Relaxed structures: I4/mcm Ta5Si3(211) on C2/m As2Te3(001)

2 cells of Ta5Si3(211) on 5 of As2Te3(001), with [1-1-1] along [1-10]; the film is strained by +1.7% and −3.4% in the plane and +1.0% along its normal. The learned potential PET-MAD placed the film on the substrate, for up to three pairs of terminations. DFT then relaxed up to 6 Å on each side of the interface, with the rest of the substrate held and the rest of the film rigid, and the same atoms of each slab alone.

The interface (60 As, 48 Si, 80 Ta and 90 Te atoms), relaxed in r2SCAN+rVV10:
278
Lattice="2.0108 7.3267 0 -18.0974 7.3267 0 0 0 56" pbc="T T F"
As -14.061 6.978 6.517
As -10.04 6.978 6.517
As -6.018 6.978 6.517
As -1.996 6.978 6.517
As -16.072 14.304 6.517
Te -4.019 2.103 7.364
Te 0.003 2.103 7.364
Te -14.073 9.429 7.364
Te -10.051 9.429 7.364
Te -6.029 9.429 7.364
Te -12.051 5.908 7.955
Te -8.029 5.908 7.955
Te -4.008 5.908 7.955
Te 0.014 5.908 7.955
Te -14.062 13.234 7.955
As -2.014 1.299 9.334
As -16.09 8.626 9.334
As -12.068 8.626 9.334
As -8.047 8.626 9.334
As -4.025 8.626 9.334
Te -6.032 3.805 10.43
Te -2.01 3.805 10.43
Te -16.086 11.132 10.43
Te -12.064 11.132 10.43
Te -8.043 11.132 10.43
Te -0.002 0.297 11.086
Te -14.077 7.623 11.086
Te -10.056 7.623 11.086
Te -6.034 7.623 11.086
Te -2.012 7.623 11.086
As -4.022 2.824 12.182
As 0 2.824 12.182
As -14.076 10.151 12.182
As -10.054 10.151 12.182
As -6.033 10.151 12.182
Te -12.065 5.443 13.642
Te -8.043 5.442 13.642
Te -4.022 5.442 13.642
Te 0 5.442 13.642
Te -14.076 12.769 13.642
Te -2.011 1.92 14.114
Te -16.087 9.246 14.114
Te -12.065 9.246 14.114
Te -8.043 9.246 14.114
Te -4.022 9.246 14.114
As -10.054 4.353 15.14
As -6.032 4.353 15.14
As -2.011 4.353 15.14
As -16.087 11.68 15.14
As -12.065 11.68 15.14
As 0 0.545 16.394
As -14.076 7.871 16.394
As -10.054 7.871 16.394
As -6.032 7.871 16.394
As -2.011 7.871 16.394
Te -4.022 2.978 17.42
Te 0 2.978 17.42
Te -14.076 10.305 17.42
Te -10.054 10.305 17.42
Te -6.032 10.305 17.42
Te -16.087 6.782 17.892
Te -12.065 6.782 17.892
Te -8.043 6.782 17.892
Te -4.022 6.782 17.892
Te 0 6.782 17.892
As -2.011 2.074 19.352
As -16.087 9.4 19.352
As -12.065 9.4 19.352
As -8.043 9.4 19.352
As -4.022 9.4 19.352
Te -10.054 4.606 20.437
Te -6.032 4.606 20.437
Te -2.011 4.606 20.437
Te -16.087 11.932 20.437
Te -12.065 11.932 20.437
Te 0 1.101 21.087
Te -14.076 8.428 21.087
Te -10.054 8.428 21.087
Te -6.032 8.428 21.087
Te -2.011 8.428 21.087
As -8.043 3.634 22.172
As -4.022 3.634 22.172
As 0 3.634 22.172
As -14.076 10.96 22.172
As -10.054 10.96 22.172
Te -12.065 6.252 23.632
Te -8.043 6.252 23.632
Te -4.022 6.252 23.632
Te 0 6.252 23.632
Te -14.076 13.579 23.632
Te -6.032 2.729 24.103
Te -2.011 2.729 24.103
Te -16.087 10.056 24.103
Te -12.065 10.056 24.103
Te -8.043 10.056 24.103
As -10.054 5.162 25.13
As -6.032 5.162 25.13
As -2.011 5.162 25.13
As -16.087 12.489 25.13
As -12.065 12.489 25.13
As 0 1.354 26.384
As -14.076 8.681 26.384
As -10.054 8.681 26.384
As -6.032 8.681 26.384
As -2.011 8.681 26.384
Te -8.043 3.788 27.41
Te -4.022 3.788 27.41
Te 0 3.788 27.41
Te -14.076 11.114 27.41
Te -10.054 11.114 27.41
Te -16.087 7.591 27.882
Te -12.065 7.591 27.882
Te -8.043 7.591 27.882
Te -4.022 7.591 27.882
Te 0 7.591 27.882
As -6.032 2.883 29.341
As -2.011 2.883 29.341
As -16.087 10.21 29.341
As -12.065 10.21 29.341
As -8.043 10.21 29.341
Te -16.109 12.704 30.55
Te -6.163 5.288 30.573
Te -1.991 5.339 30.618
Te -12.039 12.674 30.579
Te -6.019 9.045 30.847
Te -10.29 5.187 30.932
Te -4.002 1.819 30.977
Te -10.027 9.044 30.994
Te -0.027 1.931 31.134
Te -14.025 9.277 31.143
As -14.045 11.788 32.025
As -0.055 4.351 32.212
As -4.395 4.254 32.258
As -8.136 4.021 32.538
As -9.827 11.153 32.605
Te -5.469 6.767 33.559
Te -6.06 2.675 33.776
Te -7.839 9.757 33.98
Te -8.207 6.354 34.271
Te -15.898 9.889 34.343
Te -17.391 7.56 34.479
Te -0.588 7.633 34.523
Te -10.983 7.883 34.522
Te -1.714 3.127 34.655
As -13.227 6.535 34.692
As -3.082 6.54 34.782
Te -13.094 11.139 35.525
As -5.21 3.954 35.921
As -10.338 5.048 36.357
As -0.225 5.012 36.396
Ta 0.579 2.606 36.674
Ta -2.955 4.764 36.755
Si -7.241 7.324 36.84
Si -13.657 7.454 36.83
Ta -7.627 9.99 36.847
Ta -10.908 12.217 36.833
Si -3.628 7.38 36.897
Si -17.191 7.252 37.011
Si -7.17 3.409 37.445
Ta -0.832 7.249 37.4
Ta -10.847 7.286 37.376
Si -2.248 2.366 37.535
Si -10.28 9.75 37.53
Si -15.189 10.739 37.499
Ta -13.484 12.829 37.942
Ta -4.832 2.307 37.957
Ta -5.536 5.595 37.973
Ta -12.891 9.668 37.983
Ta -8.564 5.421 38.281
Ta -16.575 12.758 38.284
Ta -15.425 8.373 38.612
Ta -5.395 8.376 38.597
Ta -0.492 1.029 38.904
Ta -1.081 4.242 38.881
Ta -8.525 8.348 38.947
Ta -9.105 11.587 38.954
Ta -2.755 6.721 39.202
Ta -12.814 6.75 39.167
Si -16.905 10.366 39.27
Si -6.849 10.367 39.318
Si -3.809 4.288 39.467
Si -11.836 11.611 39.507
Si -10.409 6.584 40.019
Si -0.338 6.574 40.018
Ta -3.011 1.828 40.106
Ta -6.543 3.893 40.082
Si -7.106 6.507 40.148
Ta -11.018 9.165 40.096
Ta -14.605 11.241 40.122
Si -15.134 13.859 40.13
Si -13.743 8.787 40.635
Si -3.708 8.775 40.645
Ta -14.669 6.324 40.919
Ta -4.62 6.321 40.927
Si -0.652 2.658 40.957
Si -8.684 9.986 40.987
Ta -9.082 4.726 41.32
Ta 0.971 4.716 41.314
Ta -16.485 8.806 41.354
Ta -6.425 8.786 41.366
Ta -2.169 4.659 41.567
Ta -10.207 11.996 41.583
Ta -8.991 7.554 42.01
Ta 1.066 7.554 42.003
Ta -4.707 3.395 42.234
Ta -12.751 10.721 42.234
Ta -12.104 7.485 42.252
Ta -2.05 7.485 42.252
Si -2.448 2.231 42.64
Ta -6.492 5.883 42.618
Si -10.492 9.558 42.64
Ta -14.535 13.209 42.618
Si -7.444 3.412 42.906
Si -15.487 10.739 42.906
Si -14.08 5.702 43.444
Si -4.026 5.702 43.444
Ta -14.637 8.301 43.441
Ta -4.582 8.301 43.441
Ta -0.14 3.061 43.516
Si -10.751 5.658 43.513
Si -0.697 5.658 43.513
Ta -8.183 10.387 43.516
Si -17.385 7.949 44.049
Si -7.331 7.949 44.049
Si -4.276 1.795 44.293
Ta -8.289 5.476 44.316
Si -12.319 9.122 44.293
Ta -16.332 12.803 44.316
Ta -2.658 3.877 44.69
Ta -10.056 7.959 44.703
Ta -0.002 7.959 44.703
Ta -10.701 11.204 44.69
Ta -5.789 3.806 44.938
Ta -13.832 11.133 44.938
Ta -12.607 6.696 45.379
Ta -2.553 6.696 45.379
Ta -15.721 6.652 45.63
Ta -5.667 6.652 45.63
Ta -16.38 9.836 45.6
Ta -6.326 9.836 45.6
Ta -10.154 5.022 46.009
Ta -0.1 5.022 46.009
Si -14.11 8.691 46.018
Si -4.056 8.691 46.018
Si -1.036 2.569 46.287
Si -9.079 9.896 46.287
Ta -0.109 0.141 46.779
Ta -3.729 2.215 46.827
Si -7.674 4.82 46.758
Si -4.276 4.817 46.846
Ta -8.152 7.467 46.779
Ta -11.773 9.542 46.827
Si -15.717 12.147 46.758
Si -12.319 12.144 46.846
Si -10.924 7.112 47.367
Si -0.87 7.112 47.367
Ta -1.872 4.566 47.839
Si -15.883 8.321 47.831
Si -5.829 8.321 47.831
Ta -9.915 11.893 47.839
Ta -6.223 3.032 48.01
Ta -14.267 10.359 48.01
Ta -13.602 7.077 48.114
Ta -3.548 7.077 48.114
Ta 0.687 3.053 48.205
Ta -7.356 10.38 48.205
Ta -6.177 5.895 48.564
Ta -14.221 13.221 48.564
Ta -1.876 1.751 48.828
Ta -9.156 5.877 48.753
Ta 0.898 5.877 48.753
Ta -9.919 9.077 48.828
Ta -3.982 4.23 49.326
Ta -12.025 11.557 49.326
Si -17.71 7.935 49.465
Si -7.656 7.935 49.465
Si -12.491 9.041 49.454
Si -2.437 9.041 49.454

The strained slab of I4/mcm Ta5Si3(211) alone (48 Si and 80 Ta atoms), relaxed in r2SCAN+rVV10:
128
Lattice="2.0108 7.3267 0 -18.0974 7.3267 0 0 0 25.92" pbc="T T F"
Si -13.589 7.359 6.616
Si -3.535 7.359 6.616
Si -17.291 7.366 6.682
Si -7.237 7.365 6.682
Ta 0.366 2.592 6.78
Ta -2.93 4.893 6.809
Ta -7.677 9.918 6.78
Ta -10.973 12.22 6.809
Si -2.267 2.341 7.183
Si -7.142 3.438 7.2
Si -10.311 9.667 7.183
Si -15.185 10.764 7.2
Ta -10.813 7.093 7.3
Ta -0.759 7.093 7.3
Ta -5.461 5.552 7.713
Ta -13.504 12.879 7.713
Ta -4.86 2.32 7.771
Ta -12.903 9.647 7.771
Ta -8.551 5.455 8.05
Ta -16.594 12.782 8.05
Ta -15.443 8.383 8.402
Ta -5.389 8.383 8.402
Ta -1.081 4.243 8.68
Ta -9.125 11.569 8.679
Ta -0.514 1.026 8.799
Ta -8.557 8.352 8.799
Ta -12.806 6.753 9.018
Ta -2.752 6.753 9.018
Si -16.894 10.39 9.114
Si -6.84 10.39 9.114
Si -3.832 4.302 9.308
Si -11.876 11.629 9.309
Ta -3.017 1.852 9.9
Ta -6.555 3.912 9.89
Si -10.41 6.559 9.872
Si -0.355 6.559 9.872
Ta -11.06 9.179 9.9
Ta -14.598 11.238 9.89
Si -7.115 6.505 9.952
Si -15.159 13.832 9.952
Si -13.777 8.797 10.45
Si -3.722 8.797 10.45
Ta -14.686 6.339 10.735
Ta -4.632 6.339 10.735
Si -0.666 2.672 10.794
Si -8.71 9.998 10.794
Ta -9.091 4.725 11.13
Ta 0.963 4.725 11.13
Ta -16.498 8.802 11.162
Ta -6.444 8.802 11.162
Ta -2.181 4.676 11.383
Ta -10.224 12.003 11.383
Ta -9.001 7.56 11.837
Ta 1.054 7.56 11.837
Ta -4.722 3.399 12.043
Ta -12.765 10.726 12.043
Ta -12.118 7.49 12.061
Ta -2.064 7.49 12.061
Si -2.463 2.236 12.449
Ta -6.506 5.887 12.427
Si -10.506 9.562 12.449
Ta -14.549 13.214 12.427
Si -7.458 3.417 12.715
Si -15.502 10.744 12.715
Ta -14.651 8.305 13.249
Ta -4.597 8.305 13.249
Ta -0.154 3.065 13.325
Si -14.094 5.707 13.252
Si -10.765 5.662 13.321
Si -4.04 5.707 13.252
Si -0.711 5.662 13.321
Ta -8.197 10.392 13.325
Si -17.4 7.954 13.858
Si -7.346 7.954 13.858
Si -4.29 1.8 14.102
Ta -8.303 5.481 14.125
Si -12.333 9.127 14.102
Ta -16.347 12.807 14.125
Ta -2.672 3.882 14.498
Ta -10.071 7.964 14.512
Ta -0.016 7.964 14.512
Ta -10.715 11.208 14.498
Ta -5.803 3.811 14.746
Ta -13.847 11.137 14.746
Ta -12.622 6.701 15.188
Ta -2.568 6.701 15.188
Ta -15.736 6.656 15.438
Ta -5.682 6.656 15.438
Ta -16.394 9.841 15.409
Ta -6.34 9.841 15.409
Ta -10.168 5.026 15.818
Ta -0.114 5.026 15.818
Si -14.124 8.696 15.827
Si -4.07 8.696 15.827
Si -1.05 2.574 16.096
Si -9.094 9.9 16.096
Ta -0.123 0.145 16.588
Ta -3.744 2.22 16.636
Si -7.688 4.825 16.566
Ta -8.166 7.472 16.588
Ta -11.787 9.546 16.636
Si -15.732 12.151 16.566
Si -4.29 4.822 16.655
Si -12.334 12.149 16.655
Si -10.939 7.116 17.176
Si -0.885 7.116 17.176
Ta -1.886 4.571 17.648
Si -15.897 8.326 17.64
Si -5.843 8.326 17.64
Ta -9.93 11.897 17.648
Ta -6.238 3.037 17.819
Ta -14.281 10.363 17.819
Ta -13.617 7.082 17.923
Ta -3.563 7.082 17.923
Ta 0.673 3.058 18.014
Ta -7.371 10.384 18.014
Ta -6.192 5.899 18.373
Ta -14.235 13.226 18.373
Ta -1.89 1.755 18.637
Ta -9.171 5.881 18.562
Ta 0.883 5.881 18.562
Ta -9.934 9.082 18.637
Ta -3.997 4.235 19.135
Ta -12.04 11.562 19.135
Si -17.725 7.94 19.273
Si -7.671 7.94 19.273
Si -12.505 9.045 19.263
Si -2.451 9.045 19.263
